Relaxed surfaces of Ge6PdCu47 (P1)

Miller indices refer to the conventional cell with roughly a = 7.7 Å, b = 7.7 Å, c = 12.7 Å, alpha = 89.8°, beta = 95.2°, gamma = 119.9°. A slab's termination, or an adsorbate's site, needn't be the most stable one. Unless it was free, the lattice is the bulk crystal's, which may come from another functional.

A (001) slab (47 Cu, 6 Ge and 1 Pd atoms), relaxed in r2SCAN with the first 18 atoms held:
54
Lattice="7.6613 0 0 -3.8335 6.6543 0 0 0 24.8271" pbc="T T F"
Cu -0.01 0.136 11.358
Cu 2.549 0.133 11.362
Cu 5.099 0.133 11.364
Cu -1.283 2.347 11.355
Cu 1.265 2.349 11.356
Cu 3.821 2.348 11.352
Cu -2.565 4.566 11.364
Cu -0.007 4.568 11.359
Cu 2.546 4.57 11.352
Cu 1.269 0.867 13.414
Cu 3.825 0.866 13.424
Cu 6.377 0.871 13.421
Cu -0.01 3.083 13.414
Cu 2.543 3.086 13.406
Cu 5.095 3.08 13.41
Cu -1.28 5.303 13.416
Cu 1.268 5.303 13.421
Cu 3.82 5.307 13.411
Ge 3.813 0.86 7.109
Ge -0.018 3.078 7.102
Ge 3.812 5.297 7.111
Cu 1.262 0.862 7.209
Cu 6.369 0.864 7.208
Cu 2.537 3.082 7.208
Cu 5.093 3.08 7.21
Cu -1.294 5.3 7.213
Cu 1.259 5.299 7.212
Cu -0.01 1.617 9.307
Cu 2.547 1.606 9.308
Cu 5.093 1.605 9.308
Cu -1.283 3.824 9.311
Cu 1.259 3.823 9.308
Cu 3.82 3.835 9.31
Cu -2.571 6.042 9.315
Cu 2.546 6.043 9.309
Cu -0.012 6.053 9.313
Cu -0.001 1.599 15.457
Cu 2.553 1.617 15.455
Cu 5.096 1.613 15.469
Cu -1.275 3.817 15.459
Cu 1.261 3.827 15.455
Cu 3.812 3.823 15.455
Cu -0.008 6.036 15.47
Cu 2.555 6.047 15.466
Cu -2.558 6.057 15.458
Cu 5.108 0.134 17.553
Cu 2.586 0.192 17.562
Cu -1.25 2.294 17.559
Cu 1.276 2.354 17.554
Cu 2.487 4.575 17.557
Ge 0.003 0.142 17.663
Ge 3.824 2.357 17.661
Pd -2.552 4.57 17.653
Ge 0.002 4.571 17.664
